Relaxed crystal structures

Hg6Tl2Te (C2/c), relaxed in r2SCAN:
{"group": "C2/c", "cell": {"a": 10.514, "b": 12.557, "c": 9.383, "beta": 116.96}, "sites": [["Hg", "8f", 0.1606, 0.1569, 0.2593], ["Hg", "8f", 0.1599, 0.099, 0.583], ["Hg", "8f", 0.1587, 0.1093, 0.9125], ["Tl", "8f", 0.0054, 0.3404, 0.9419], ["Te", "4e", 0, 0.4389, 0.25]]}
